Relaxed point defects in RhPt (R-3m)

Each is one defect in a periodic cell, named by the atoms that it adds and removes. Nearby atoms may have rearranged, and its site needn't be the most stable one. Unless it was free, the lattice is the bulk crystal's, which may come from another functional.

One Pt vacancy (Pt23Rh24), relaxed in r2SCAN:
47
Lattice="-8.2276 -4.7502 0 0 9.5004 0 -2.7425 3.1668 -8.9132" pbc="T T T"
Pt -8.215 0.002 -6.689
Pt -9.602 2.363 -6.685
Pt -6.853 2.387 -6.685
Pt -4.109 2.384 -6.681
Pt -8.24 4.749 -6.681
Pt -2.737 4.742 -6.675
Pt -5.491 4.758 -6.695
Pt -9.597 7.122 -6.682
Pt -6.858 7.129 -6.688
Pt -4.119 7.116 -6.689
Pt -5.478 9.509 -6.678
Pt -2.75 9.491 -6.692
Rh -6.862 -0.793 -4.437
Rh -8.231 1.579 -4.442
Rh -5.472 1.588 -4.444
Rh -2.741 1.621 -4.424
Rh -4.08 3.939 -4.416
Rh -1.407 3.941 -4.425
Rh -6.847 3.959 -4.438
Rh -8.237 6.339 -4.438
Rh -5.482 6.326 -4.446
Rh -2.745 6.32 -4.438
Rh -4.111 8.711 -4.437
Rh -1.372 8.715 -4.444
Pt -8.311 -1.581 -2.229
Pt -5.484 -1.585 -2.229
Pt -6.856 0.792 -2.228
Pt -4.075 0.862 -2.229
Pt -1.412 0.86 -2.228
Pt -8.228 3.168 -2.227
Pt -5.402 3.164 -2.228
Pt -6.856 5.542 -2.228
Pt -4.073 5.473 -2.229
Pt -1.411 5.472 -2.228
Pt -2.743 7.917 -2.228
Rh -6.866 -2.376 -0.018
Rh -5.482 0.005 -0.015
Rh -2.74 0.014 -0.019
Rh -0.003 0.007 -0.011
Rh -6.851 2.377 -0.02
Rh -4.078 2.393 -0.031
Rh -1.405 2.394 -0.04
Rh -5.476 4.745 -0.019
Rh -2.744 4.712 -0.033
Rh -0.013 4.746 -0.013
Rh -4.114 7.119 -0.012
Rh -1.375 7.123 -0.02
